Relaxed structures: amorphous SiO2/HfO2 with an oxide layer of 50% Cs and 50% V

Each slab has the added oxide between SiO2 below and HfO2 above. Learned potentials melted, quenched and relaxed it. DFT then relaxed only its middle, for up to 12 steps.

A slab (Cs4Hf24O108Si24V4), relaxed in r2SCAN:
164
Lattice="10.5 0 0 0 10.5 0 0 0 30" pbc="T T F"
O 5.884 4.93 5.096
O 6.747 2.186 5.182
O 7.482 9.965 5.248
O 4.007 6.961 5.38
O 6.456 7.503 5.394
O 4.28 2.982 5.545
O 2.08 8.963 5.588
O 2.395 1.121 5.664
O 1.711 3.65 5.748
O 1.597 6.34 5.717
Si 5.82 3.424 5.752
Si 5.43 6.338 5.823
Si 7.099 0.85 6.048
Si 2.645 7.499 6.07
O 8.898 7.745 6.106
Si 7.484 8.54 6.06
Si 2.865 2.581 6.185
O 9.919 5.189 6.167
Si 1.023 4.974 6.359
Si 1.762 10.338 6.419
O 0.201 0.15 6.748
O 5.765 0.5 6.948
Si 9.241 6.435 6.997
O 8.332 1.097 7.068
O 6.34 3.605 7.293
O 5.428 6.012 7.439
O 7.07 8.876 7.608
O 7.943 5.783 7.688
O 2.886 7.628 7.674
O 3.097 2.569 7.784
Si 9.657 0.679 7.878
O 2.472 10.2 7.862
O 1.308 4.886 7.961
Si 6.574 5.019 8.075
O 10.321 6.966 8.118
Si 6.027 9.979 8.198
Si 3.154 8.936 8.596
O 10.076 2.051 8.673
Si 2.432 3.831 8.723
O 4.735 9.194 8.726
O 9.552 10.01 9.014
O 6.66 0.317 9.393
O 3.645 4.539 9.491
O 6.725 4.561 9.62
O 9.697 4.791 9.607
Si 10.196 6.404 9.621
Si 10.336 3.25 9.787
O 1.459 3.222 9.874
O 2.397 8.672 9.966
O 1.173 6.289 10.236
O 9.382 7.666 10.384
Si 9.51 9.329 10.495
Si 6.938 0.584 10.941
Si 4.107 5.19 10.953
O 4.644 6.63 10.989
O 7.104 2.209 11.069
Si 6.714 3.811 11.065
O 9.899 2.944 11.349
O 0.405 9.599 11.343
O 8.274 10.138 11.291
Si 1.897 8.882 11.462
O 5.191 4.043 11.605
Si 1.45 6.032 11.803
O 5.655 0.196 11.854
O 7.888 4.479 12.033
O 2.725 5.038 11.964
O 3.052 9.804 12.129
Si 9.448 4.136 12.404
O 0.05 5.366 12.352
O 1.704 7.534 12.376
Si 4.593 9.837 12.77
Cs 2.055 2.285 13.059
O 5.227 8.606 13.466
O 9.645 3.653 13.953
O 4.131 0.325 14.066
Cs 5.27 5.997 14.162
Cs 7.62 10.013 14.797
O 8.316 5.651 15.106
V 3.211 9.847 15.245
O 1.738 0.164 15.356
O 2.769 8.172 15.368
V 9.581 4.726 15.454
O 0.312 5.921 15.865
O 1.3 3.374 16.048
O 5.819 8.261 16.483
O 4.005 10.283 16.702
Hf 1.642 7.159 16.829
O 3.94 3.182 16.922
O 9.058 3.834 16.867
O 0.47 8.731 16.929
O 9.457 0.94 17.093
O 6.597 1.668 17.133
Hf 0.702 0.195 17.213
V 2.23 3.323 17.362
O 2.513 5.38 17.579
Hf 4.722 1.491 17.689
O 2.197 1.58 17.764
Cs 8.263 6.788 17.892
V 5.034 8.553 17.864
Hf 8.244 2.377 17.996
O 3.231 8.182 17.984
O 5.615 10.018 18.693
O 5.64 7.313 18.885
O 7.105 3.544 19.146
O 1.341 3.71 19.11
O 1.017 7.039 19.143
O 0.865 10.191 19.183
O 4.721 1.904 19.588
Hf 2.472 5.441 19.624
O 9.331 1.848 19.807
Hf 2.321 8.794 19.786
O 4.298 4.803 20.08
O 9.419 5.23 20.413
O 3.328 7.156 20.515
O 9.201 8.729 20.509
O 3.506 10.09 20.536
Hf 5.795 3.455 20.561
Hf 5.369 0.03 20.745
Hf 0.021 3.489 20.676
Hf 10.195 0.077 20.754
Hf 5.273 6.808 20.827
Hf 10.198 7.027 20.82
O 6.12 8.677 21.234
O 6.495 1.647 21.337
O 0.893 1.696 21.327
O 1.298 5.171 21.285
O 6.488 5.283 21.315
O 1.08 8.711 21.342
O 5.168 3.455 22.927
O 10.417 3.455 22.934
O 5.17 6.955 22.921
O 10.419 6.954 22.923
O 5.172 10.465 22.925
O 10.421 10.468 22.923
O 2.442 3.454 23.128
O 7.693 3.459 23.131
O 2.442 6.952 23.112
O 7.693 6.96 23.119
O 2.446 10.458 23.114
O 7.696 10.462 23.122
Hf 1.326 1.705 23.413
Hf 6.577 1.709 23.415
Hf 1.325 5.203 23.413
Hf 6.578 5.208 23.41
Hf 1.33 8.706 23.4
Hf 6.58 8.71 23.409
Hf 3.913 3.453 24.51
Hf 9.161 3.458 24.517
Hf 3.91 6.953 24.5
Hf 9.162 6.958 24.506
Hf 3.912 10.455 24.505
Hf 9.165 10.459 24.508
O 2.762 1.701 24.939
O 5.202 1.707 24.884
O 8.014 1.708 24.944
O 10.454 1.705 24.887
O 2.763 5.208 24.936
O 5.201 5.207 24.877
O 8.012 5.213 24.938
O 10.452 5.21 24.884
O 2.763 8.703 24.926
O 5.201 8.706 24.872
O 8.014 8.709 24.936
O 10.453 8.71 24.868

A slab (Cs4Hf24O108Si24V4), relaxed in r2SCAN:
164
Lattice="10.5 0 0 0 10.5 0 0 0 30" pbc="T T F"
O 0.84 8.941 5.06
O 9.098 7.178 5.302
O 3.725 9.862 5.323
O 5.346 7.885 5.379
O 6.382 10.398 5.514
O 1.665 0.791 5.627
O 8.989 4.465 5.565
O 8.192 1.866 5.72
O 2.261 3.598 5.791
O 4.191 5.452 5.755
O 6.791 5.821 5.78
Si 9.937 8.491 5.839
Si 2.143 9.735 5.764
Si 5.168 9.394 5.947
O 8.937 9.77 5.929
Si 8.383 5.905 6.049
Si 7.77 0.373 6.228
Si 5.375 6.476 6.178
Si 1.586 2.216 6.389
Si 9.028 3.075 6.417
O 0.037 2.566 6.595
Si 2.922 4.879 6.583
O 1.899 6.135 6.822
O 2.336 8.826 7.125
O 10.449 7.977 7.294
Si 1.474 7.513 7.602
O 5.347 9.317 7.575
O 8.534 5.994 7.674
O 7.542 0.557 7.823
O 2.355 1.893 7.775
O 5.153 6.781 7.775
O 8.458 3.424 7.914
O 3.437 4.273 8.014
Si 5.214 8.133 8.69
Si 2.932 2.97 8.829
Si 8.52 4.809 8.785
O 1.626 7.204 9.165
Si 7.958 0.804 9.333
O 9.568 0.857 9.488
O 3.921 8.612 9.536
O 4.068 2.234 9.713
O 9.885 4.939 9.658
O 1.726 3.405 9.801
O 7.323 4.894 9.874
O 6.305 7.811 9.86
O 7.226 2.042 10.106
O 0.787 9.474 10.097
O 7.492 10.057 10.256
Si 1.196 7.951 10.532
Si 10.467 0.238 10.702
Si 3.674 9.033 11.079
O 3.375 0.113 11.194
Si 3.867 1.646 11.222
Si 10.167 5.391 11.193
O 0.659 1.538 11.344
Si 1.403 2.97 11.329
O 0.204 6.914 11.268
Si 7.299 5.024 11.513
Si 6.233 7.747 11.512
O 2.406 8.169 11.578
Si 6.787 2.062 11.677
Si 8.001 9.96 11.802
O 0.599 4.252 11.91
O 6.223 6.17 11.884
O 9.601 9.998 11.856
O 5.255 1.715 11.992
O 2.846 2.638 12.001
O 8.778 5.433 12.007
O 4.921 8.567 11.967
O 6.99 3.577 12.183
O 7.453 8.525 12.267
O 7.561 0.882 12.508
O 0.414 0.795 14.594
O 7.057 5.397 14.577
O 5.706 7.676 14.608
O 1.716 3.102 14.705
Cs 4.452 3.981 14.753
Cs 9.522 4.241 15.181
V 1.383 1.714 15.537
V 6.668 6.705 15.52
O 3.048 0.844 15.883
O 8.316 7.585 15.912
Cs 8.253 0.447 15.982
Cs 3.03 7.853 15.96
O 5.482 2.096 16.782
O 5.708 6.092 16.849
O 0.245 6.285 16.807
O 0.096 9.097 16.837
O 5.319 9.784 16.82
V 4.467 0.744 16.867
O 0.445 2.213 16.914
V 9.741 7.643 16.888
O 4.115 0.77 18.553
O 9.382 7.619 18.574
O 9.513 0.652 18.708
O 4.344 4.192 18.685
O 9.595 4.183 18.671
O 4.264 7.71 18.686
O 1.535 0.619 18.827
O 1.595 4.194 18.791
O 6.85 4.174 18.763
O 6.788 7.752 18.795
O 6.694 0.677 18.866
Hf 5.503 5.941 18.933
O 1.452 7.692 18.877
Hf 0.261 2.425 18.97
Hf 5.593 2.561 19.044
Hf 5.541 9.353 19.046
Hf 0.348 5.815 19.063
Hf 0.293 9.515 19.073
Hf 2.867 0.714 20.336
Hf 8.162 0.681 20.269
Hf 2.973 4.184 20.264
Hf 8.215 4.189 20.252
Hf 2.922 7.69 20.272
Hf 8.104 7.657 20.327
O 4.059 9.507 20.439
O 4.097 2.399 20.462
O 9.301 2.426 20.462
O 4.056 5.952 20.454
O 9.342 5.97 20.464
O 9.302 9.362 20.458
O 1.535 2.424 20.706
O 6.796 2.475 20.723
O 1.551 5.902 20.738
O 6.777 5.946 20.684
O 6.771 9.403 20.747
O 1.528 9.462 20.761
O 2.679 0.683 22.413
O 7.928 0.694 22.404
O 2.681 4.189 22.411
O 7.931 4.18 22.404
O 2.678 7.685 22.412
O 7.926 7.682 22.404
O 0.154 0.687 22.599
O 5.402 0.687 22.599
O 0.157 4.188 22.603
O 5.405 4.186 22.597
O 0.151 7.687 22.598
O 5.4 7.687 22.6
Hf 1.274 2.437 22.895
Hf 6.525 2.437 22.89
Hf 1.273 5.938 22.896
Hf 6.52 5.937 22.886
Hf 1.271 9.437 22.895
Hf 6.517 9.437 22.887
Hf 3.939 0.685 23.995
Hf 9.186 0.686 23.988
Hf 3.942 4.185 23.993
Hf 9.186 4.184 23.99
Hf 3.936 7.685 23.995
Hf 9.184 7.685 23.987
O 2.65 2.438 24.365
O 5.092 2.436 24.417
O 7.897 2.439 24.365
O 10.339 2.435 24.418
O 2.648 5.938 24.368
O 5.09 5.935 24.416
O 7.896 5.934 24.356
O 10.336 5.938 24.42
O 2.645 9.435 24.366
O 5.088 9.437 24.419
O 7.894 9.438 24.352
O 10.335 9.436 24.416

A slab (Cs4Hf24O108Si24V4), relaxed in r2SCAN:
164
Lattice="10.5 0 0 0 10.5 0 0 0 30" pbc="T T F"
O 9.739 0.756 5.055
O 1.187 9.284 5.185
O 9.006 8.667 5.383
O 8.738 3.546 5.482
O 8.251 6.157 5.467
Si 10.173 9.781 5.641
O 2.245 6.961 5.842
O 3.973 8.956 5.784
O 6.047 0.08 5.9
Si 9.345 2.083 5.966
O 5.645 2.652 5.992
O 3.972 4.904 5.991
O 6.487 8.022 6.053
Si 2.411 8.58 6.057
Si 8.047 7.609 6.18
Si 8.325 4.835 6.404
O 3.032 2.526 6.51
Si 5.438 9.182 6.46
O 0.265 2.458 6.632
Si 4.377 3.445 6.623
Si 6.451 1.424 6.704
O 8.058 1.578 6.826
Si 2.793 5.747 6.77
O 1.712 4.614 7.242
Si 1.647 2.975 7.264
O 6.914 4.845 7.251
O 10.213 9.863 7.262
O 9.506 5.06 7.516
O 2.159 9.079 7.593
O 8.411 7.379 7.789
O 3.34 6.514 8.083
O 5.422 9.258 8.103
O 5.941 1.275 8.237
O 4.755 3.789 8.184
O 0.404 7.352 8.186
Si 0.667 8.96 8.206
Si 9.608 6.411 8.415
Si 6.05 4.673 8.632
O 1.731 2.239 8.694
O 5.702 6.21 9.068
Si 5.539 10.494 9.094
Si 4.17 6.632 9.466
O 0.511 9.414 9.74
O 4.108 0.153 9.868
O 6.583 3.874 9.969
O 9.5 6.011 9.978
O 10.479 3.551 10.118
Si 1.294 2.595 10.211
O 6.68 10.125 10.19
O 4.067 8.059 10.268
O 3.733 5.556 10.518
O 0.874 1.223 10.922
Si 10.441 4.997 10.867
Si 3.828 9.492 10.98
O 2.416 3.229 11.142
Si 0.864 10.159 11.118
O 1.385 5.553 11.166
Si 6.016 3.315 11.42
O 6.108 1.694 11.592
O 2.333 9.604 11.614
Si 6.359 0.113 11.706
Si 3.006 4.683 11.693
O 4.641 3.848 11.953
O 4.988 9.776 12.128
O 9.687 4.763 12.324
O 10.232 9.885 12.264
O 7.13 3.816 12.551
O 7.594 10.233 12.673
O 9.205 1.82 12.816
Cs 5.719 6.634 13.043
Si 9.094 0.216 13.113
V 8.74 3.513 13.128
O 2.945 5.213 13.192
Cs 0.966 7.176 13.505
O 8.746 3.834 14.681
O 9.329 10.373 14.667
Cs 3.842 3.287 15.084
O 4.811 8.329 15.252
O 7.429 9.099 15.902
O 7.586 1.352 16.025
Si 8.37 10.43 16.02
O 0.135 6.093 16.053
V 5.844 8.486 16.503
Cs 2.186 8.442 16.941
O 6.063 4.001 17.192
O 1.845 4.43 17.338
V 0.243 5.039 17.264
O 9.299 10.365 17.343
O 5.817 6.969 17.356
Hf 7.498 2.76 17.46
O 9.247 4.027 17.495
O 5.258 9.747 17.481
Hf 5.644 5.415 18.68
O 6.963 1.23 18.834
O 0.278 5.927 18.816
O 3.71 6.287 18.919
O 0.191 8.517 19.129
O 7.613 6.101 19.16
O 4.108 3.818 19.294
O 7.447 9.006 19.319
Hf 9.304 9.894 19.289
O 0.998 0.483 19.413
O 3.751 0.947 19.376
O 7.518 3.589 19.372
Hf 2.317 4.761 19.438
O 0.482 3.521 19.476
O 3.751 9.073 19.52
Hf 5.648 10.135 19.493
Hf 9.142 4.765 19.68
V 2.46 10.422 20.133
O 9.197 1.058 20.498
O 5.623 6.344 20.613
Hf 3.895 7.428 20.696
Hf 7.427 7.459 20.717
Hf 0.443 2.125 20.83
Hf 7.367 2.168 20.789
Hf 4.138 2.433 20.816
O 2.096 6.293 20.843
Hf 0.375 7.455 20.773
O 5.707 0.98 21.034
O 9.262 6.252 21.044
O 2.311 3.518 21.188
O 5.71 8.779 21.182
O 9.217 8.815 21.231
O 2.074 8.909 21.227
O 5.785 3.494 21.323
O 9.208 3.461 21.298
O 2.333 1.003 21.435
O 0.451 2.385 22.906
O 3.976 2.386 22.909
O 7.464 2.383 22.912
O 0.466 7.636 22.904
O 3.986 7.637 22.902
O 7.476 7.634 22.907
O 0.468 4.911 23.104
O 3.974 4.912 23.105
O 7.47 4.914 23.11
O 0.467 10.163 23.097
O 3.971 10.165 23.095
O 7.47 10.165 23.104
Hf 2.219 3.805 23.389
Hf 5.721 3.799 23.398
Hf 9.216 3.799 23.395
Hf 5.722 9.05 23.386
Hf 9.217 9.049 23.388
Hf 2.22 9.054 23.382
Hf 0.463 1.136 24.489
Hf 3.968 1.135 24.49
Hf 7.466 1.136 24.497
Hf 0.472 6.388 24.49
Hf 3.977 6.39 24.489
Hf 7.474 6.39 24.497
O 2.21 2.435 24.856
O 5.715 2.433 24.875
O 9.209 2.433 24.873
O 2.223 5.248 24.913
O 5.721 5.244 24.921
O 9.225 5.243 24.919
O 2.227 7.688 24.853
O 5.727 7.686 24.865
O 9.222 7.685 24.867
O 2.217 10.495 24.907
O 5.713 10.49 24.913
O 9.218 10.49 24.915

A slab (Cs4Hf24O108Si24V4), relaxed in r2SCAN:
164
Lattice="10.5 0 0 0 10.5 0 0 0 30" pbc="T T F"
O 8.508 2.124 5.239
O 8 7.351 5.25
O 0.157 7.94 5.206
O 2.84 7.321 5.289
O 0.565 1.267 5.393
O 2.162 9.77 5.403
O 5.884 2.443 5.478
O 5.411 6.386 5.454
O 3.276 1.653 5.61
O 7.429 4.682 5.607
O 9.048 9.944 5.604
Si 1.643 8.293 5.786
Si 9.534 1 5.872
Si 7.337 3.072 5.912
Si 6.974 6.236 5.925
Si 9.2 8.319 5.856
Si 1.981 0.748 6.018
Si 3.934 6.487 6.148
Si 4.66 1.943 6.428
O 3.195 5.057 6.373
O 4.979 0.571 7.244
O 1.437 8.235 7.383
O 9.583 1.3 7.475
O 7.467 2.858 7.52
O 4.41 3.12 7.517
O 7.012 6.582 7.527
O 9.196 7.953 7.458
O 4.149 7.168 7.59
O 1.915 0.639 7.664
Si 3.121 4.091 7.661
O 1.792 3.168 7.793
O 7.395 0.229 8.09
Si 8.22 1.629 8.278
Si 5.835 0.018 8.497
Si 8.152 7.243 8.487
Si 1.863 1.843 8.756
O 5.487 8.99 8.791
O 1.25 6.153 8.926
Si 1.552 7.776 8.904
Si 4.465 7.772 9.023
O 3.291 4.801 9.145
O 8.74 5.933 9.258
O 3.253 1.944 9.518
O 2.998 8.27 9.509
O 7.882 8.259 9.732
O 5.49 0.928 9.811
O 8.543 1.949 9.822
O 0.79 1.59 9.897
Si 2.026 5.243 10.064
O 5.09 6.714 10.057
O 0.557 8.273 10.117
O 1.339 3.956 10.754
Si 8.638 5.616 10.836
V 4.32 1.854 10.913
O 4.91 3.309 11.094
O 8.765 4.083 11.182
Si 7.556 8.795 11.219
O 7.47 10.393 11.221
Si 1.213 2.396 11.27
Si 8.842 2.51 11.303
O 2.04 6.353 11.304
Si 0.69 7.275 11.412
O 7.221 6.043 11.484
O 9.916 6.303 11.561
Si 5.712 6.718 11.574
O 6.109 8.321 11.754
O 2.576 1.871 11.954
O 10.275 2.193 12.045
Si 6.75 0.756 12.379
O 5.166 0.983 12.379
O 7.663 2.1 12.369
O 8.661 8.446 12.353
O 4.851 6.24 12.778
O 0.716 8.184 12.784
Cs 3.668 9.024 13.364
Si 9.762 8.363 13.513
O 6.975 10.46 13.808
Cs 6.162 4.131 13.953
O 9.667 9.731 14.423
O 9.525 7.156 14.552
V 8.088 10.213 15.111
O 0.27 5.032 15.775
O 8.26 1.112 15.862
V 9.763 6.267 16.077
O 7.389 9.014 16.182
O 8.179 5.659 16.514
Cs 0.26 2.236 16.676
O 4.919 10.101 16.864
Cs 2.913 5.917 17.17
O 0.013 7.162 17.34
V 6.289 9.408 17.604
O 7.1 0.23 18.129
O 6.228 7.465 18.25
Hf 7.256 5.593 18.307
Hf 3.853 0.57 18.498
O 2.592 2.053 18.464
O 5.719 4.305 18.544
O 2.452 9.741 18.611
O 8.401 3.868 18.881
O 9.297 1.368 19.221
O 9.216 9.108 19.206
Hf 7.511 2.085 19.341
O 8.873 6.206 19.328
O 5.231 9.459 19.27
Hf 10.323 7.512 19.435
O 5.462 1.697 19.534
O 1.798 4.36 19.516
O 1.884 7.38 19.745
Hf 1.957 2.415 20.319
Hf 5.505 7.52 20.263
O 6.685 5.854 20.422
Hf 5.353 4.247 20.517
O 4.138 5.929 20.517
O 3.502 0.61 20.609
O 0.888 0.663 20.598
Hf 2.142 9.455 20.555
Hf 9.434 10.437 20.606
Hf 9.15 4.627 20.697
Hf 5.614 0.054 20.927
O 7.489 0.736 20.923
Hf 2.087 5.674 20.861
O 0.086 6.042 21.044
O 7.242 3.377 21.113
O 0.121 3.276 21.172
O 3.617 3.322 21.209
O 3.9 8.56 21.241
O 6.82 8.664 21.198
O 0.239 8.754 21.186
O 1.966 4.608 22.826
O 5.463 4.614 22.823
O 8.964 4.609 22.821
O 1.967 9.856 22.825
O 5.464 9.864 22.822
O 8.961 9.859 22.822
O 1.964 2.079 23.018
O 5.463 2.087 23.016
O 8.965 2.082 23.018
O 1.963 7.329 23.019
O 5.464 7.337 23.022
O 8.964 7.332 23.012
Hf 0.215 3.196 23.307
Hf 3.713 3.199 23.307
Hf 7.214 3.2 23.305
Hf 0.214 8.445 23.304
Hf 3.712 8.448 23.309
Hf 7.214 8.45 23.305
Hf 1.963 0.61 24.409
Hf 5.463 0.613 24.406
Hf 8.962 0.611 24.407
Hf 1.963 5.859 24.411
Hf 5.463 5.863 24.41
Hf 8.963 5.862 24.405
O 0.213 1.757 24.837
O 3.713 1.759 24.833
O 7.212 1.76 24.831
O 0.213 4.566 24.779
O 3.715 4.567 24.782
O 7.214 4.568 24.778
O 0.211 7.008 24.833
O 3.711 7.009 24.837
O 7.216 7.01 24.832
O 0.212 9.815 24.776
O 3.715 9.817 24.782
O 7.214 9.818 24.78

A slab (Cs4Hf24O108Si24V4), relaxed in r2SCAN:
164
Lattice="10.5 0 0 0 10.5 0 0 0 31" pbc="T T F"
O 2.934 7.616 5.485
O 2.021 5.082 5.638
O 2.283 10.496 5.853
O 10.009 3.853 6.004
O 4.697 5.555 6.043
Si 3.159 6.142 6.169
O 1.854 2.555 6.258
O 7.084 4.106 6.259
Si 1.091 3.98 6.437
Si 2.674 8.983 6.367
O 6.705 0.15 6.617
Si 2.622 1.268 6.837
O 4.266 1.364 6.824
Si 8.585 3.684 6.85
O 9.384 10.019 6.813
Si 6.032 5.204 6.933
O 4.204 9.258 6.944
Si 5.177 0.056 7.223
O 8.49 2.088 7.194
O 6.965 6.523 7.186
O 1.292 8.655 7.198
Si 8.154 0.487 7.344
O 9.471 7.399 7.417
Si 10.236 8.835 7.609
O 2.877 6.383 7.756
O 1.141 4.42 8.003
O 8.774 4.814 8.03
Si 8.352 6.4 8.049
O 2.164 1.002 8.396
O 5.543 4.683 8.406
Si 2.068 5.465 8.819
O 5.476 10.496 8.786
O 8.065 0.122 8.923
O 10.206 9.215 9.19
O 3.197 4.624 9.613
O 8.062 6.785 9.576
Si 4.754 4.96 9.823
O 1.186 6.35 9.821
Si 2.395 1.053 10.017
Si 9.089 10.028 10.017
O 4.94 6.488 10.29
Si 5.245 0.002 10.372
O 1.704 2.446 10.419
O 3.947 0.973 10.513
O 9.622 0.843 10.8
Cs 8.313 3.722 10.751
O 1.704 10.358 10.834
O 5.097 8.991 10.907
O 5.235 3.969 11.022
O 8.446 8.961 11.044
Si 8.303 7.339 11.096
O 6.489 0.646 11.21
Si 0.742 6.42 11.435
Si 5.328 7.502 11.51
O 0.598 8.121 11.455
O 0.771 4.637 11.597
O 9.496 6.395 11.689
Si 1.544 3.251 11.814
O 6.888 7.139 11.882
Si 1.238 9.425 12.075
Si 9.873 1.108 12.395
O 3.059 3.226 12.469
Si 4.676 3.531 12.522
O 0.381 2.365 12.642
O 1.919 6.451 12.622
Si 6.745 1.076 12.767
O 4.406 7.328 12.806
O 8.357 1.476 12.934
O 5.701 2.316 12.954
O 0.093 10.267 12.951
O 2.447 9.034 13.056
Si 2.894 7.49 13.422
O 4.928 4.683 13.605
O 6.476 10.412 13.842
Cs 10.197 4.933 14.525
O 2.722 7.234 14.98
O 7.34 4.8 15.144
V 5.721 5.015 15.213
O 2.377 0.815 15.288
O 2.468 3.487 15.477
O 4.478 9.225 15.536
V 5.67 10.335 15.478
O 5.055 1.454 15.718
O 5.426 6.542 15.834
V 3.266 2.01 15.881
Cs 0.295 9.69 16.336
O 5.153 3.87 16.386
Hf 3.668 7.494 16.79
O 6.617 10.136 16.835
O 8.361 2.207 17.068
O 0.075 4.101 17.262
Hf 6.443 2.751 17.489
Hf 2.104 4.077 17.456
O 3.16 5.672 17.54
Cs 7.882 7.257 17.537
O 3.063 2.161 17.577
O 2.269 8.329 17.859
O 0.321 1.54 18.034
V 9.737 2.739 18.01
O 4.896 8.432 18.168
O 7.08 4.176 18.563
O 5.556 1.576 18.745
Hf 5.686 10.08 18.966
O 2.167 3.635 19.376
O 3.395 10.481 19.377
O 7.58 9.969 19.586
O 9.429 3.125 19.708
O 9.58 5.898 19.654
Hf 3.031 8.42 19.779
O 1.754 6.631 19.887
Hf 3.102 1.815 20.093
O 4.275 6.791 20.112
Hf 7.984 4.861 20.223
O 7.019 6.559 20.203
Hf 3.119 5.174 20.484
O 4.328 3.438 20.664
O 5.058 9.251 20.797
O 10.057 8.39 20.898
Hf 0.216 6.503 21.138
Hf 8.761 9.747 21.191
O 1.462 1.782 21.334
Hf 5.721 7.342 21.395
Hf 10.288 2.88 21.594
O 1.579 4.801 21.683
O 2.461 8.35 21.694
O 8.994 1.326 21.804
O 3.884 1.179 21.863
O 6.89 4.167 21.856
O 9.379 4.757 21.919
O 7.212 8.783 21.978
Hf 5.126 3.397 22.538
O 4.12 5.381 22.466
Hf 5.092 10.214 22.695
O 6.125 1.644 22.851
O 6.637 6.563 23.047
O 4.621 8.114 23.248
O 1.093 9.922 23.246
O 0.729 3.278 23.372
O 0.947 6.537 23.386
O 9.104 9.897 23.37
Hf 2.305 1.286 23.508
Hf 7.944 4.965 23.626
O 8.99 6.756 23.624
Hf 7.911 1.143 23.661
O 3.353 3.104 23.661
Hf 2.248 4.898 23.686
Hf 2.536 8.322 23.695
O 8.599 3.061 23.865
O 3.532 10.246 23.933
Hf 7.606 8.265 24.031
O 6.603 10.059 24.029
O 6.035 4.478 24.406
Hf 5.161 6.342 24.485
O 3.166 6.489 24.746
Hf 10.412 9.995 24.959
Hf 10.236 3.11 25.066
Hf 10.35 6.648 25.085
O 1.124 1.327 25.171
O 1.205 8.374 25.325
O 9.12 1.145 25.353
O 1.117 4.753 25.394
O 9.14 4.936 25.406
O 6.437 7.469 25.436
O 9.178 8.406 25.51

A slab (Cs4Hf24O108Si24V4), relaxed in r2SCAN:
164
Lattice="10.5 0 0 0 10.5 0 0 0 31" pbc="T T F"
O 0.076 7.246 5.475
O 2.615 6.814 5.651
O 7.717 6.801 6.004
O 5.443 2.107 6.142
O 3.907 4.44 6.056
O 1.752 9.341 6.117
O 6.523 4.466 6.193
Si 1.427 7.761 6.227
O 3.986 0.092 6.301
O 5.176 6.732 6.293
Si 9.23 7.217 6.404
Si 3.738 6.014 6.484
O 6.92 10.473 6.487
Si 5.208 3.607 6.619
O 9.103 8.836 6.59
Si 5.449 0.635 6.821
Si 6.545 5.991 6.76
Si 2.524 10.424 7.049
O 1.488 1.186 7.274
Si 8.323 10.082 7.258
O 9.539 5.99 7.448
O 9.348 0.839 7.46
O 10.342 3.313 7.489
O 1.266 7.563 7.843
Si 0.108 1.765 7.969
O 3.376 6.123 8.069
O 5.057 3.62 8.235
Si 10.142 4.735 8.269
O 5.37 0.556 8.44
O 6.45 5.825 8.411
O 2.964 9.984 8.567
O 7.96 9.428 8.684
Si 2.001 6.512 8.839
O 1.083 5.178 8.88
Si 5.653 4.68 9.298
Si 4.172 0.146 9.446
O 9.125 4.465 9.504
O 0.214 1.798 9.613
O 3.65 1.508 10.154
Si 8.26 9.585 10.233
O 6.614 3.853 10.292
O 4.474 5.215 10.297
O 2.208 7.15 10.297
O 7.992 0.658 10.555
O 4.696 9.659 10.606
O 9.711 9.038 10.826
Si 9.499 4.845 11.035
O 9.735 6.425 11.065
O 7.21 8.715 11.083
Si 0.316 2.267 11.184
O 0.287 3.897 11.369
Si 3.252 1.764 11.697
Si 4.172 4.816 11.843
O 1.648 1.649 11.851
Si 6.871 3.887 11.887
Si 2.336 7.29 11.914
Si 9.84 7.796 11.914
Si 8.108 1.212 12.079
O 3.612 3.303 12.053
O 8.312 4.577 12.106
O 9.618 1.768 12.152
Si 4.442 9.568 12.227
O 7.005 2.358 12.408
O 3.097 5.903 12.414
O 3.217 8.54 12.383
O 0.851 7.637 12.533
O 3.962 0.608 12.618
O 5.648 4.724 12.581
Si 7.322 8.969 12.706
O 8.62 7.969 13.026
O 5.728 8.993 13.046
O 7.882 10.459 13.061
Cs 3.466 3.994 15.246
Cs 1.661 0.025 15.36
O 3.982 8.735 15.492
Cs 8.164 3.996 16.074
O 6.676 9.154 16.064
V 5.007 9.499 16.527
O 4.395 0.646 16.696
O 6.994 1.598 17.1
O 2.206 2.485 17.316
O 6.715 6.234 17.285
O 4.951 3.821 17.425
O 9.597 0.903 17.452
Hf 7.344 8.072 17.756
O 1.321 9.252 17.808
Cs 1.721 5.922 18.046
O 9.332 8.215 18.009
O 5.09 8.716 18.067
V 8.008 0.989 18.207
Hf 4.061 1.997 18.237
O 9.865 3.441 18.273
Hf 0.656 1.935 18.54
Hf 5.674 5.226 18.727
V 0.142 9.053 18.911
O 7.363 9.978 18.854
O 2.555 1.286 19.494
O 4.956 0.671 19.582
O 7.852 2.018 19.636
O 4.213 6.254 19.629
O 6.804 7.545 19.613
O 10.464 0.152 19.727
O 4.675 3.493 19.755
O 10.323 5.477 19.938
O 7.271 4.917 19.952
O 0.791 8.013 20.082
Hf 9.156 3.901 20.209
Hf 5.564 9.178 20.163
O 0.421 2.671 20.422
O 3.631 8.962 20.726
Hf 3.489 0.634 21.19
Hf 7.336 6.6 21.437
V 4.489 3.593 21.451
Hf 0.028 6.634 21.48
Hf 3.756 6.966 21.469
O 8.852 7.765 21.455
Hf 10.479 1.122 21.602
Hf 7.299 1.353 21.587
O 3.083 2.705 21.629
O 8.863 2.592 21.848
O 5.643 7.765 21.756
O 2.003 5.986 21.855
O 5.605 10.484 21.881
O 8.802 0.042 21.999
O 1.744 0.122 22.023
O 5.727 2.632 21.997
O 5.061 5.232 21.974
O 8.936 5.249 22.021
O 7.173 1.246 23.672
O 0.176 1.251 23.675
O 3.667 1.25 23.674
O 0.179 6.498 23.655
O 3.662 6.499 23.657
O 7.173 6.492 23.653
O 0.174 3.969 23.867
O 3.674 3.969 23.867
O 7.174 3.964 23.858
O 0.177 9.223 23.857
O 3.672 9.223 23.857
O 7.174 9.219 23.851
Hf 1.924 5.086 24.146
Hf 5.425 5.08 24.141
Hf 8.924 5.08 24.141
Hf 5.425 10.336 24.15
Hf 1.924 10.342 24.155
Hf 8.926 10.336 24.15
Hf 0.176 7.746 25.242
Hf 3.672 7.748 25.243
Hf 7.175 7.745 25.237
Hf 0.174 2.499 25.262
Hf 3.674 2.5 25.261
Hf 7.174 2.497 25.258
O 1.923 1.204 25.637
O 5.424 1.201 25.627
O 8.924 1.199 25.63
O 8.925 6.449 25.609
O 1.923 6.453 25.621
O 5.422 6.452 25.608
O 1.924 3.648 25.68
O 5.427 3.646 25.68
O 8.921 3.644 25.679
O 1.924 8.896 25.674
O 5.426 8.892 25.669
O 8.923 8.889 25.667
